Relaxed structures from a DFT study of interstitial W in YAl3N4 (Cm)

They can include metastable forms and reference structures, such as a clean host or a free molecule. Learned potentials proposed many of the starting structures, and made any amorphous part.

A periodic cell (Al27N36WY9, charge +1, net moment 1 μB), relaxed in HSE06:
73
Lattice="0 -9.8123 0 9.1326 0 5.0285 -8.6343 -4.9061 5.0669" pbc="T T T"
Y 0 -9.768 0.014
Y 0.001 -3.344 0.01
N 0.163 -1.651 1.286
N 0.342 -8.105 1.428
N 0.341 -5.004 1.427
Al 2.267 -8.292 1.687
Al 2.268 -4.82 1.685
Al 1.868 -1.65 2.053
Al -1.349 -1.652 2.412
Al -1.327 -8.234 2.469
Al -1.327 -4.881 2.469
W 0.959 -6.553 2.766
N -1.23 -9.86 3.405
N 4.702 -8.212 3.356
N 4.701 -4.906 3.357
N -1.23 -3.256 3.407
N 4.738 -1.653 3.429
N -1.126 -6.559 3.453
N -4.65 -6.553 3.811
N -4.604 -9.802 3.861
N -4.605 -3.306 3.861
N 1.283 -1.65 3.947
N 7.177 -9.793 4.006
N 7.177 -6.556 3.957
N 7.178 -3.32 4.003
Al -5.485 -11.461 4.243
Al -5.494 -8.171 4.334
Al -5.495 -4.938 4.335
N 0.898 -8.077 4.412
N 0.893 -5.038 4.415
Al 6.283 -8.179 4.466
Al 6.283 -4.933 4.467
Al 6.328 -1.651 4.487
Al 0.313 -9.832 4.561
Al 0.311 -3.28 4.562
Y 3.04 -8.149 4.858
Y 3.037 -4.962 4.857
Y -2.722 -9.823 5.029
Y -2.787 -6.559 4.965
Y -2.724 -3.294 5.03
Y 3.228 -1.651 5.029
Al 0.168 -6.559 5.12
N -5.705 -11.464 6.229
N 3.336 -9.753 6.287
N -2.519 -8.154 6.339
N 3.308 -6.555 6.281
N -2.52 -4.965 6.339
N 3.336 -3.361 6.288
N -2.558 -11.465 6.353
N -5.669 -8.077 6.392
N -5.672 -5.035 6.394
N 6.079 -8.174 6.477
N 6.08 -4.938 6.478
N 6 -1.651 6.457
N 0.051 -13.065 6.588
N 0.051 -9.861 6.585
N 0.03 -6.557 6.941
Al 5.054 -9.788 7.032
Al 5.034 -6.554 6.999
Al 5.052 -3.324 7.032
Al -0.893 -11.463 7.158
Al -0.896 -8.231 7.235
Al -0.897 -4.883 7.236
Al 1.861 -9.805 7.421
Al 1.861 -3.309 7.423
Al -4.001 -11.465 7.489
Al -3.939 -8.151 7.5
Al 1.907 -6.557 7.542
Al -3.94 -4.967 7.5
N 2.006 -11.461 8.37
N 1.985 -8.217 8.496
N 1.984 -4.897 8.498
Y 0.528 -11.462 9.974

A periodic cell (Al27N36WY9), relaxed in HSE06:
73
Lattice="0 -9.8123 0 9.1326 0 5.0285 -8.6343 -4.9061 5.0669" pbc="T T T"
N -0.349 -8.337 1.243
N 0.052 -1.717 1.329
N 0.206 -5.039 1.393
Al 1.778 -1.648 2.029
Al 1.186 -8.526 2.206
Al 1.853 -4.863 2.225
N 3.141 -6.295 2.377
Al -1.319 -4.957 2.495
Al -1.401 -1.656 2.483
Al -1.559 -8.218 2.587
N -1.267 -3.296 3.448
N -1.316 -6.56 3.518
N 4.879 -1.588 3.482
N -1.382 -9.89 3.562
N 5.079 -8.107 3.646
N 5.01 -4.754 3.553
N -4.685 -9.758 3.763
N 1.255 -11.411 3.913
N -4.703 -6.529 3.865
N -4.665 -3.365 3.898
Al -5.557 -11.409 4.009
N 1.02 -8.266 4.006
N 1.202 -4.883 4.028
Al -5.533 -8.161 4.317
Al -5.654 -4.95 4.259
Al 0.3 -6.549 4.5
Al 0.356 -3.251 4.452
Al 0.243 -9.873 4.578
Al 6.535 -4.847 4.585
Al 6.435 -1.732 4.587
Y 3.169 -8.127 4.696
Al 6.609 -8.081 4.746
Y 3.266 -4.928 4.87
Y 3.235 -1.627 4.946
Y -2.713 -12.984 5.12
Y -8.317 -11.567 5.092
Y -2.918 -9.833 5.147
Y -8.495 -8.295 5.09
Y -2.836 -6.45 5.086
W -5.487 -12.558 6.234
N 3.347 -9.706 6.15
N 3.358 -6.587 6.193
N -6.247 -4.85 6.171
N 3.439 -3.305 6.257
N -2.533 -8.12 6.36
N -2.338 -4.838 6.368
N 0.183 -3.236 6.428
N -2.306 -11.386 6.465
N 0.128 -9.751 6.511
N 0.144 -6.568 6.467
N 6.092 -4.925 6.516
N 6.009 -1.641 6.501
N -5.799 -8.153 6.582
N 5.975 -8.146 6.58
Al 5.015 -9.748 6.99
Al 5.018 -6.545 7.049
Al -0.616 -4.889 7.032
Al -0.826 -8.155 7.124
Al 5.104 -3.332 7.069
Al -0.631 -11.405 7.201
Al 1.887 -9.721 7.306
Al 1.893 -6.573 7.33
Al 1.902 -3.275 7.288
Al -3.912 -8.113 7.572
Al -3.493 -11.361 7.834
Al -3.103 -14.642 7.992
N 1.928 -11.404 8.143
N 1.91 -4.907 8.246
N 1.991 -8.148 8.396
N -1.247 -8.137 9.043
N -1.42 -4.934 8.979
N -1.214 -11.382 9.101
Y 0.554 -5.042 10

A periodic cell (Al27N36WY9, charge -1, net moment 1 μB), relaxed in HSE06:
73
Lattice="0 -9.8123 0 9.1326 0 5.0285 -8.6343 -4.9061 5.0669" pbc="T T T"
N -0.399 -8.367 1.217
N 0.027 -1.776 1.336
N 0.196 -5.07 1.405
Al 1.762 -1.673 2.032
Al 1.184 -8.546 2.145
Al 1.864 -4.931 2.217
N 3.175 -6.318 2.531
Al -1.322 -4.962 2.506
Al -1.418 -1.677 2.488
Al -1.565 -8.231 2.594
N -1.327 -6.574 3.522
N -1.294 -3.308 3.472
N 4.894 -1.588 3.476
N -1.395 -9.908 3.565
N 5.042 -4.73 3.566
N -4.683 -9.72 3.74
N 5.117 -8.117 3.669
N -4.716 -6.486 3.871
N -4.681 -3.315 3.869
N 1.24 -1.616 3.918
Al -5.573 -11.364 4.018
N 1.009 -8.28 3.962
N 1.179 -4.892 4.027
Al -5.53 -8.136 4.31
Al -5.672 -4.895 4.304
Al 0.298 -6.562 4.488
Al 0.341 -3.26 4.463
Al 0.239 -9.879 4.564
Y 3.169 -8.101 4.649
Al 6.554 -4.843 4.595
Al 6.449 -1.734 4.583
Al 6.652 -8.086 4.771
Y 3.261 -4.921 4.834
Y 3.235 -1.611 4.927
Y -2.761 -12.999 5.149
Y -8.276 -11.598 5.097
Y -8.476 -8.336 5.09
Y -2.842 -6.449 5.09
Y -2.937 -9.851 5.154
N 3.343 -9.683 6.124
W -5.477 -12.467 6.225
N 3.362 -6.572 6.176
N -6.322 -4.921 6.204
N 3.433 -3.293 6.228
N -2.53 -8.127 6.353
N -2.307 -4.855 6.372
N 0.189 -3.233 6.436
N -2.31 -11.391 6.482
N 0.126 -9.744 6.498
N 0.16 -6.576 6.46
N 6.095 -4.912 6.523
N 6.001 -1.63 6.491
N -5.797 -8.178 6.589
N 5.969 -8.127 6.592
Al 5.007 -9.726 6.973
Al 5.013 -6.521 7.049
Al -0.591 -4.893 7.039
Al -0.82 -8.153 7.118
Al 5.088 -3.315 7.064
Al -0.625 -11.402 7.208
Al 1.887 -9.702 7.284
Al 1.909 -6.557 7.322
Al 1.914 -3.261 7.284
Al -3.906 -8.114 7.573
Al -3.486 -11.357 7.87
Al -3.084 -14.639 7.99
N 1.927 -11.378 8.116
N 1.91 -4.893 8.241
N 1.999 -8.13 8.385
N -1.224 -8.134 9.041
N -1.401 -4.948 8.974
N -1.2 -11.375 9.105
Y 0.573 -5.081 10.01

A periodic cell (Al27N36WY9, charge -4), relaxed in HSE06:
73
Lattice="0 -9.8123 0 9.1326 0 5.0285 -8.6343 -4.9061 5.0669" pbc="T T T"
Y 0.073 -9.696 0.075
Y 0.079 -3.252 0.074
N -0.108 -1.558 1.404
N 0.391 -8.084 1.528
N 0.407 -4.859 1.532
Al 2.41 -8.589 1.75
Al 2.19 -4.098 2.038
Al -1.56 -11.427 2.556
Al -1.333 -8.189 2.568
Al -1.36 -4.847 2.561
Al 1.341 -1.463 2.561
W 1.138 -6.486 2.755
N 4.806 -8.214 3.382
N 4.834 -4.907 3.41
N 4.875 -1.659 3.41
N -1.438 -9.785 3.549
N -1.294 -6.511 3.495
N -1.434 -3.252 3.544
N -4.642 -9.92 3.638
N -4.696 -6.598 3.612
N -4.627 -3.256 3.609
N 7.283 -6.558 4.033
N 7.265 -9.79 4.063
N 7.273 -3.308 4.071
Al -5.504 -11.51 4.204
Al -5.411 -8.281 4.188
Al -5.389 -4.895 4.152
N 0.831 -11.402 4.365
N 0.785 -8.025 4.444
Al 6.348 -8.163 4.485
N 0.806 -5.015 4.456
Al 6.366 -4.942 4.495
Al 6.397 -1.64 4.511
Y 2.97 -8.182 4.723
Al 0.119 -3.295 4.731
Al 0.1 -9.729 4.757
Y 3.013 -4.97 4.752
Y 3.077 -1.665 4.767
Y -8.489 -11.384 5.058
Y -3.087 -6.533 5.138
Al 0.001 -6.523 5.111
Y -3.023 -13.136 5.179
Y -3.012 -9.77 5.164
N -4.908 -4.803 5.946
N -4.998 -8.432 6.007
N -5.655 -11.728 6.129
N 3.275 -9.828 6.144
N 3.278 -3.299 6.142
N 3.332 -6.583 6.165
N -2.576 -11.442 6.413
N 6.081 -8.199 6.431
N -2.295 -8.108 6.362
N -2.266 -4.98 6.364
N 6.082 -4.92 6.434
N 5.974 -1.647 6.402
N 0.072 -13.065 6.719
N 0.062 -9.825 6.735
Al 5.002 -9.838 6.897
Al 5.059 -6.577 6.895
Al 5.014 -3.282 6.882
N 0.161 -6.548 6.982
Al -0.899 -11.452 7.221
Al -0.763 -8.193 7.312
Al -0.745 -4.893 7.313
Al 1.891 -9.843 7.402
Al 1.892 -3.281 7.398
Al -4.184 -11.455 7.486
Al -3.782 -8.189 7.503
Al 2.016 -6.571 7.51
Al -3.775 -4.955 7.497
N 1.986 -11.472 8.368
N 2.017 -8.242 8.482
N 2.021 -4.895 8.479

A periodic cell (Al27N36WY9, charge -3, net moment 1 μB), relaxed in HSE06:
73
Lattice="0 -9.8123 0 9.1326 0 5.0285 -8.6343 -4.9061 5.0669" pbc="T T T"
Y 0.062 -9.666 0.094
Y 0.068 -3.227 0.086
N -0.092 -1.534 1.401
N 0.321 -7.999 1.514
N 0.372 -4.878 1.512
Al 2.462 -8.577 1.746
Al 2.202 -4.137 2.012
Al -1.553 -11.418 2.55
Al -1.385 -8.172 2.558
Al -1.393 -4.849 2.551
Al 1.352 -1.465 2.556
W 1.051 -6.476 2.796
N 4.789 -8.211 3.379
N 4.818 -4.927 3.406
N 4.875 -1.665 3.407
N -1.428 -9.774 3.535
N -1.31 -6.506 3.507
N -1.414 -3.249 3.525
N -4.639 -9.925 3.645
N -4.716 -6.602 3.611
N -4.623 -3.258 3.616
N 7.278 -6.563 4.019
N 7.266 -9.785 4.066
N 7.27 -3.32 4.077
Al -5.49 -11.514 4.219
Al -5.416 -8.291 4.192
Al -5.392 -4.895 4.155
N 0.846 -11.395 4.354
N 0.787 -8.001 4.432
N 0.79 -5.044 4.433
Al 6.338 -8.163 4.487
Al 6.356 -4.949 4.496
Al 6.396 -1.642 4.512
Al 0.106 -9.719 4.748
Y 2.967 -8.188 4.748
Al 0.131 -3.296 4.719
Y 3.002 -4.96 4.76
Y 3.086 -1.665 4.776
Y -8.494 -11.352 5.017
Al -0.052 -6.529 5.136
Y -2.992 -13.155 5.157
Y -2.995 -9.769 5.152
Y -3.124 -6.543 5.157
N -4.89 -4.804 5.946
N -4.988 -8.438 6.009
N 3.281 -9.826 6.148
N 3.284 -3.307 6.143
N -5.641 -11.718 6.177
N 3.318 -6.576 6.164
N -2.55 -11.455 6.388
N 6.064 -8.195 6.429
N -2.283 -8.112 6.364
N -2.248 -4.993 6.361
N 6.072 -4.925 6.434
N 5.979 -1.647 6.403
N 0.091 -13.071 6.708
N 0.077 -9.827 6.729
Al 5.006 -9.842 6.904
Al 5.044 -6.575 6.897
Al 5.019 -3.281 6.887
N 0.169 -6.553 6.995
Al -0.879 -11.458 7.202
Al -0.754 -8.202 7.321
Al -0.732 -4.894 7.319
Al 1.898 -9.846 7.404
Al 1.902 -3.286 7.404
Al -4.104 -11.465 7.471
Al -3.77 -8.2 7.504
Al 2.016 -6.573 7.528
Al -3.75 -4.958 7.498
N 2.004 -11.478 8.369
N 2.009 -8.256 8.497
N 2.012 -4.891 8.498

A periodic cell (Al27N36WY9, charge +4, net moment 2 μB), relaxed in HSE06:
73
Lattice="0 -9.8123 0 9.1326 0 5.0285 -8.6343 -4.9061 5.0669" pbc="T T T"
Y 0.196 -6.608 0.107
Y 0.109 -3.231 0.101
N -0.589 -8.424 1.055
N 2.251 -9.731 1.278
N 0.065 -4.901 1.358
N 0.111 -1.469 1.44
W 2.814 -8.001 2.065
Al 1.794 -4.86 2.067
Al 1.902 -1.731 2.095
Al 0.47 -9.459 2.242
Al -1.368 -4.895 2.523
Al -1.409 -1.672 2.514
Al -1.636 -8.103 2.569
N 4.538 -8.103 3.063
N -1.067 -9.752 3.472
N -1.222 -6.56 3.481
N 4.935 -4.866 3.535
N -1.264 -3.26 3.516
N 4.804 -1.629 3.458
N 1.37 -8.363 3.696
N 1.295 -4.937 3.904
N 1.308 -1.621 3.935
N -4.71 -13.069 3.981
N -4.61 -9.796 3.983
N 6.962 -9.766 3.991
N 7.195 -6.571 4.041
N -4.69 -6.476 4.009
Al -5.564 -11.4 4.291
Al 0.439 -6.589 4.369
Al -5.646 -4.875 4.393
Al 0.407 -3.271 4.426
Al -5.5 -8.156 4.474
Al 6.311 -1.713 4.63
Al 0.484 -9.871 4.695
Al 6.456 -4.79 4.683
Y 3.348 -8.177 5.012
Y 3.26 -4.891 4.96
Y 3.248 -1.623 5.015
Y -2.792 -13.036 5.143
Y -2.654 -9.824 5.098
Al 6.86 -8.19 5.055
Y -2.749 -6.518 5.093
N -6.13 -11.334 6.176
N 3.368 -6.524 6.299
N -2.32 -4.886 6.349
N 3.442 -3.268 6.318
N -2.238 -11.421 6.415
N 3.347 -9.797 6.354
N -2.503 -8.176 6.408
N 0.212 -6.6 6.424
N 0.284 -3.261 6.416
N -5.809 -8.185 6.545
N 6.018 -11.431 6.59
N 0.197 -9.751 6.561
N 6.045 -4.886 6.601
N 5.842 -8.134 6.665
Al -0.578 -4.897 6.817
Al -0.547 -11.464 7.131
Al 4.994 -9.816 7.171
Al -0.808 -8.144 7.176
Al 4.979 -6.458 7.183
Al 5.067 -3.277 7.166
Al 1.929 -6.577 7.41
Al 1.966 -3.26 7.399
Al 1.907 -9.747 7.494
Al -3.933 -8.187 7.562
Al -3.181 -4.873 7.926
Al -3.075 -11.413 7.999
N 1.964 -4.898 8.319
N 1.911 -11.43 8.368
N 2.01 -8.139 8.51
N -1.29 -8.094 9.104
Y 0.39 -5.131 9.745

A periodic cell (Al27N36WY9, charge +2, net moment 2 μB), relaxed in HSE06:
73
Lattice="0 -9.8123 0 9.1326 0 5.0285 -8.6343 -4.9061 5.0669" pbc="T T T"
Y -0.006 -9.768 0.007
Y -0.004 -3.316 0.005
N 0.168 -1.636 1.283
N 0.339 -8.093 1.407
N 0.338 -4.99 1.406
Al 2.244 -8.297 1.634
Al 2.247 -4.79 1.634
Al 1.869 -1.637 2.054
Al -1.337 -8.224 2.447
Al -1.337 -4.858 2.448
Al -1.339 -1.635 2.41
W 0.95 -6.539 2.746
N -1.216 -9.832 3.398
N 4.681 -8.196 3.357
N -1.109 -6.543 3.421
N 4.682 -4.892 3.357
N -1.217 -3.249 3.399
N 4.734 -1.638 3.432
N -4.625 -6.541 3.827
N -4.61 -9.796 3.884
N -4.611 -3.287 3.883
N 1.287 -1.637 3.94
N 7.177 -9.781 3.997
N 7.178 -3.307 3.996
Al -5.487 -11.448 4.261
Al -5.486 -8.152 4.34
N 0.98 -8.06 4.346
Al -5.487 -4.933 4.34
N 0.97 -5.026 4.354
Al 0.335 -9.818 4.537
Al 6.276 -8.174 4.455
Al 6.276 -4.913 4.456
Al 0.332 -3.268 4.539
Al 6.324 -1.638 4.485
Y 3.094 -8.155 4.916
Y 3.088 -4.932 4.91
Y -2.713 -9.806 5.02
Y -2.745 -6.545 4.961
Y -2.715 -3.285 5.02
Y 3.223 -1.638 5.027
Al 0.23 -6.545 5.114
N -5.714 -11.452 6.316
N -2.548 -11.452 6.332
N 3.345 -9.759 6.313
N -2.522 -8.143 6.336
N 3.312 -6.542 6.305
N -2.523 -4.948 6.337
N 3.344 -3.332 6.312
N -5.674 -8.059 6.393
N -5.675 -5.028 6.395
N 6.072 -8.163 6.471
N 6.074 -4.922 6.473
N 6.01 -1.636 6.464
N 0.065 -13.063 6.567
N 0.065 -9.837 6.564
N 0.037 -6.544 6.916
Al 5.062 -9.79 7.05
Al 5.044 -6.541 7.011
Al 5.061 -3.296 7.049
Al -0.883 -11.45 7.131
Al -0.902 -8.221 7.23
Al -0.902 -4.868 7.23
Al 1.865 -9.793 7.437
Al 1.865 -3.292 7.437
Al -3.947 -11.45 7.503
Al -3.947 -8.132 7.495
Al -3.948 -4.956 7.495
Al 1.912 -6.543 7.558
N 1.994 -11.447 8.402
N 1.988 -8.2 8.502
N 1.986 -4.886 8.503
N -1.487 -11.449 8.995
Y 0.476 -11.449 9.958

A periodic cell (Al27N36WY9, charge +4), relaxed in HSE06:
73
Lattice="0 -9.8123 0 9.1326 0 5.0285 -8.6343 -4.9061 5.0669" pbc="T T T"
N -0.128 -1.638 1.224
N 0.137 -8.135 1.438
N 0.145 -4.949 1.451
Al 1.933 -8.221 1.977
Al 1.943 -4.859 1.985
Al 1.555 -1.635 1.98
Al -1.388 -11.451 2.539
Al -1.337 -8.207 2.509
Al -3.469 -6.547 2.523
Al -1.336 -4.885 2.513
N 5.009 -8.133 3.393
N -1.752 -6.547 3.432
N 5.004 -4.947 3.396
N -1.219 -9.805 3.492
N -1.217 -3.285 3.495
N 5.032 -1.634 3.477
N 1.262 -1.634 3.844
N -4.625 -9.802 3.897
N 1.472 -8.252 3.898
N -4.793 -6.542 3.871
N 1.493 -4.827 3.909
N -4.623 -3.282 3.901
Al -5.643 -8.254 4.233
Al -5.642 -4.831 4.23
Al -5.46 -11.448 4.398
Al 0.409 -9.857 4.455
Al 0.412 -3.228 4.457
Al 6.521 -8.027 4.585
W 1.087 -6.538 4.637
Al 6.524 -5.053 4.58
Al 6.573 -1.635 4.736
Y 3.263 -1.65 4.831
Y 3.554 -8.204 5.031
Y -8.522 -14.64 5.1
Y -8.431 -11.444 5.11
Y -2.731 -9.696 5.065
Y -8.525 -8.264 5.105
Y 3.585 -4.91 5.067
Y -2.729 -3.382 5.069
Al -1.513 -6.54 5.321
N 2.57 -6.557 5.928
Y -4.346 -6.538 6.124
N -6.104 -8.091 6.216
N -6.11 -4.989 6.212
N -2.473 -11.444 6.286
N 3.41 -9.894 6.266
N -2.308 -7.944 6.291
N -2.308 -5.137 6.289
N 3.413 -3.205 6.274
N 0.193 -9.859 6.43
N 0.193 -3.223 6.431
N -5.74 -11.448 6.486
N 6.004 -8.177 6.475
N 6.001 -4.91 6.473
N 0.114 -6.543 6.567
N 6.062 -1.637 6.571
Al -0.788 -11.446 7.078
Al 5.071 -9.86 7.105
Al -0.545 -8.259 7.142
Al -0.543 -4.825 7.143
Al 5.075 -3.223 7.111
Al -3.908 -11.447 7.44
Al 1.929 -9.896 7.369
Al 1.928 -3.198 7.369
Al 1.821 -6.549 7.537
Al -2.987 -8.219 7.978
Al -2.984 -4.863 7.978
N 1.878 -8.245 8.318
N 1.879 -4.852 8.311
N 2.063 -11.454 8.427
N -1.371 -14.665 8.989
N -1.187 -11.447 9.018
N -1.371 -8.231 8.988

A periodic cell (Al27N36WY9, charge -2), relaxed in HSE06:
73
Lattice="0 -9.8123 0 9.1326 0 5.0285 -8.6343 -4.9061 5.0669" pbc="T T T"
Y 0.001 -9.812 0.104
N 0.316 -8.169 1.418
N 0.062 -4.966 1.368
N 0.177 -1.664 1.424
N 2.701 -6.503 1.494
N 2.66 -3.285 1.475
Al 1.788 -4.921 2.11
Al 1.988 -8.172 2.173
Al 1.875 -1.64 2.163
N -3.12 -8.378 2.292
Al -4.114 -6.577 2.436
N -3.108 -4.958 2.397
Al -4.155 -3.338 2.472
N -3.129 -11.509 2.654
Al -1.196 -11.447 2.674
Al -0.982 -8.262 2.691
Al -1.225 -4.942 2.705
N 4.604 -8.09 3.014
N 4.606 -4.849 3.136
N 4.677 -1.618 3.054
N -0.847 -9.846 3.643
N -0.942 -6.618 3.603
N -0.904 -3.297 3.588
Al 6.323 -7.867 3.714
Al 6.363 -1.572 3.921
N 1.536 -4.924 4.022
N 1.606 -8.179 4.066
N 1.6 -1.652 4.058
N -4.898 -13.114 4.228
N -4.955 -9.847 4.246
N -4.788 -6.626 4.215
Al 0.672 -6.559 4.529
Al 0.668 -3.273 4.532
Al 0.73 -9.82 4.584
Al -5.741 -8.2 4.624
Al -5.644 -4.962 4.608
Al -5.777 -11.496 4.664
Y -2.741 -9.803 4.726
Y -2.72 -3.221 4.823
Y -2.668 -6.58 4.96
Y 3.628 -8.282 5.11
Y 8.789 -6.615 5.096
Y 3.5 -4.957 5.052
Y 8.913 -3.275 5.107
Y 3.607 -1.639 5.064
W 6.416 -9.33 5.667
N -2.535 -11.362 6.182
N -2.48 -4.878 6.206
N -2.494 -8.314 6.326
N 3.465 -6.611 6.45
N 0.251 -6.475 6.439
N 3.453 -3.3 6.431
N 0.254 -3.246 6.448
N 3.206 -9.917 6.511
N 0.218 -9.76 6.463
N -5.886 -4.941 6.535
Al -0.703 -11.415 6.82
Al -0.648 -8.07 6.906
Al -0.75 -4.838 6.946
Al -4.172 -11.375 7.195
Al -4.209 -8.134 7.237
Al -4.076 -4.874 7.238
Al 4.734 -10.07 7.525
Al 1.92 -6.563 7.532
Al 1.775 -9.844 7.623
Al 1.923 -3.275 7.553
Al -2.224 -9.621 8.127
N -1.37 -11.197 8.545
N 1.942 -4.943 8.492
N 1.785 -11.501 8.616
N 1.825 -8.164 8.57
N -1.334 -8.081 8.67
N -1.423 -4.751 8.727

A periodic cell (Al27N36WY9, charge -3, net moment 1 μB), relaxed in HSE06:
73
Lattice="0 -9.8123 0 9.1326 0 5.0285 -8.6343 -4.9061 5.0669" pbc="T T T"
N 0.106 -4.958 1.353
N 0.187 -1.648 1.43
N -0.299 -8.307 1.466
Al 1.781 -4.958 2.203
Al 1.745 -1.708 2.431
Al -1.368 -11.439 2.547
N 2.74 -9.79 2.511
Al -1.376 -4.939 2.52
N 2.827 -3.332 2.513
Al 1.145 -8.389 2.587
Al -1.65 -8.212 2.673
Al 4.747 -3.279 2.681
N 5.065 -4.948 3.548
N -1.31 -3.309 3.471
N -4.549 -12.845 3.644
N -4.685 -9.713 3.612
N -1.477 -6.524 3.602
N -4.65 -6.411 3.582
N 5.021 -1.643 3.565
N -1.534 -9.882 3.667
N 5.099 -8.25 3.656
Al -5.483 -8.05 3.882
Al -5.577 -11.316 3.977
N 1.068 -5.029 4.045
Al -5.442 -4.71 4.08
N 0.989 -11.458 4.188
N 0.81 -8.244 4.341
Al 0.265 -3.342 4.547
Y 3.096 -8.14 4.63
Al 6.596 -4.839 4.61
Al 6.585 -1.616 4.554
Al 0.058 -9.895 4.735
Al 6.645 -8.288 4.72
Al 0.124 -6.543 4.661
Y 3.197 -4.83 4.735
Y 3.166 -1.577 4.772
Y -2.808 -13.132 5.133
Y -8.359 -8.184 5.074
Y -8.231 -4.904 5.118
Y -8.316 -11.593 5.173
Y -3.066 -6.51 5.162
Y -3.147 -9.91 5.255
N -5.902 -11.138 5.888
N 3.336 -6.519 6.05
N 3.33 -9.738 6.1
N 3.418 -3.224 6.138
W -5.588 -12.981 6.293
N -2.278 -11.501 6.416
N -2.582 -8.203 6.418
N 6.133 -1.575 6.431
N 5.981 -8.149 6.511
N -2.422 -4.944 6.484
N 6.106 -4.861 6.453
N 0.15 -3.334 6.509
N 0.055 -9.79 6.634
N 0.056 -6.536 6.587
Al 5.037 -9.778 6.884
Al 5.035 -6.473 6.851
Al 5.135 -3.179 6.907
Al -0.583 -11.486 7.182
Al -0.852 -8.164 7.174
Al 1.884 -6.487 7.237
Al -0.74 -4.916 7.227
Al 1.856 -9.734 7.251
Al 1.92 -3.26 7.261
Al -3.755 -4.914 7.751
Al -3.071 -11.529 8.028
N 1.878 -11.394 8.178
N 1.956 -8.107 8.213
N 2.024 -4.871 8.2
N -1.278 -11.485 9.07
N -1.183 -8.157 9.089
N -1.1 -4.932 9.127

A periodic cell (Al27N36WY9, charge -4), relaxed in HSE06:
73
Lattice="0 -9.8123 0 9.1326 0 5.0285 -8.6343 -4.9061 5.0669" pbc="T T T"
N -0.245 -7.943 1.395
N 0.195 -4.845 1.39
N 0.2 -1.519 1.393
Al 1.312 -7.743 2.368
N 2.783 -3.232 2.37
Al 1.771 -1.587 2.385
Al -1.349 -11.418 2.485
N 3.027 -9.907 2.537
Al -1.37 -4.889 2.499
Al 1.709 -4.816 2.466
Al -1.572 -8.13 2.589
Al 4.693 -6.58 2.611
N 2.734 -6.445 2.73
Al 4.692 -3.28 2.672
Al -5.464 -8.331 3.219
N -1.351 -3.227 3.442
N -1.468 -9.815 3.521
N -4.683 -6.715 3.517
N 4.982 -4.913 3.539
N -4.676 -9.943 3.605
N 5.068 -8.147 3.626
N -1.525 -6.461 3.59
N -4.607 -3.484 3.613
N 5.066 -1.668 3.587
Al -5.626 -5.09 3.823
Al -5.569 -11.683 4.082
N 0.844 -8.125 4.13
N 1.027 -11.381 4.155
N 0.947 -4.868 4.21
Al 6.545 -4.92 4.492
Al 6.617 -1.645 4.54
Al 0.118 -9.789 4.572
Y 3.085 -8.218 4.556
Al 6.621 -8.165 4.598
Al 0.063 -6.485 4.646
Al 0.186 -3.212 4.588
Y 3.154 -4.997 4.786
Y 3.209 -1.623 4.77
Y -8.329 -11.383 5.004
Y -8.192 -14.512 5.137
Y -2.886 -13.095 5.141
Y -3.033 -9.856 5.093
Y -8.346 -8.085 5.077
Y -3.144 -6.473 5.142
W -5.558 -13.703 6.002
N 3.323 -6.684 6.111
N 3.392 -3.289 6.105
N 3.35 -9.748 6.152
N -2.541 -11.42 6.44
N -2.673 -8.166 6.377
N 6.114 -4.953 6.39
N -2.413 -4.928 6.447
N 6.131 -1.696 6.423
N 0.014 -13.05 6.513
N -0.044 -9.804 6.502
N 6.014 -8.236 6.471
N -0.04 -6.605 6.538
Al 5.119 -9.942 6.847
Al 5.097 -6.574 6.795
Al 5.107 -3.343 6.887
Al -0.941 -8.192 7.14
Al -0.861 -11.45 7.173
Al 1.75 -9.891 7.173
Al 1.741 -6.632 7.159
Al -0.737 -4.908 7.219
Al 1.833 -3.302 7.187
Al -3.636 -14.7 7.812
N 1.829 -5.003 8.013
N 1.946 -11.484 8.097
N 1.876 -8.265 8.175
N -1.179 -11.429 9.059
N -1.162 -8.199 9.068
N -1.151 -4.901 9.11

A periodic cell (Al27N36WY9, charge +6), relaxed in DD-RSH-CAM:
73
Lattice="0 -9.8123 0 9.1326 0 5.0285 -8.6343 -4.9061 5.0669" pbc="T T T"
Y -1.664 -9.767 1.034
N 0.399 -8.355 1.111
N 0.212 -4.734 1.248
N 0.582 -1.241 1.232
N 2.858 -9.784 1.825
Al 1.883 -4.807 2.056
Al 2.32 -1.714 2.271
Al 2.65 -7.977 2.485
Al -1.144 -4.824 2.466
Al -0.153 -8.091 2.922
Al -0.26 -1.654 2.935
N 4.438 -8.057 3.262
N 4.487 -1.682 3.284
N -0.829 -9.752 3.399
N -0.934 -6.502 3.383
N 4.742 -4.819 3.405
N -1.152 -3.202 3.501
N -4.485 -6.58 3.787
N -4.675 -9.95 3.912
N 7.007 -9.78 3.867
N 1.394 -8.064 4.001
N 1.382 -4.809 4.013
N 1.296 -1.722 3.995
Al 6.114 -8.098 4.167
Al 6.167 -1.68 4.15
Al 6.372 -4.864 4.286
Al -5.489 -8.185 4.401
N -5.384 -13.39 4.583
Al -5.745 -11.458 4.647
Al 0.52 -6.354 4.63
Al 0.653 -9.799 4.743
Al 0.385 -3.382 4.688
Y -2.605 -9.819 4.817
Y -3.038 -13.102 4.926
Y -2.59 -6.511 4.935
Y 3.298 -4.912 5.034
Y 8.907 -6.493 5.099
Y 3.257 -1.856 5.172
Y 3.339 -8.137 5.283
W -7.059 -14.456 5.467
N 5.647 -8.317 6.146
N 5.746 -1.571 6.125
N -2.573 -11.46 6.198
N -2.568 -8.206 6.226
N 3.037 -9.954 6.312
N -2.546 -4.83 6.294
N -5.741 -8.173 6.438
N 6.185 -4.961 6.447
N 0.054 -9.811 6.537
N 0.055 -6.518 6.504
N -5.763 -11.276 6.613
N 3.323 -6.383 6.566
N 0.163 -3.272 6.592
Al 5.393 -3.287 6.671
N 3.529 -3.498 6.794
Al 5.222 -6.68 7.018
Al -0.91 -11.463 7.053
Al 4.713 -9.956 7.088
Al -0.915 -8.187 7.066
Al -0.881 -4.865 7.161
Al -4.025 -8.224 7.341
Al -3.957 -11.241 7.387
Al 1.693 -6.622 7.498
Al -3.946 -4.916 7.473
Al 1.708 -9.845 7.588
Al 1.763 -13.031 7.679
Al 3.674 -4.972 8.222
N 1.975 -8.198 8.469
N 1.806 -11.419 8.621
N 1.777 -5.04 8.607
N -1.534 -11.449 8.875
N -1.414 -8.126 8.924
Y 0.527 -7.92 10.071
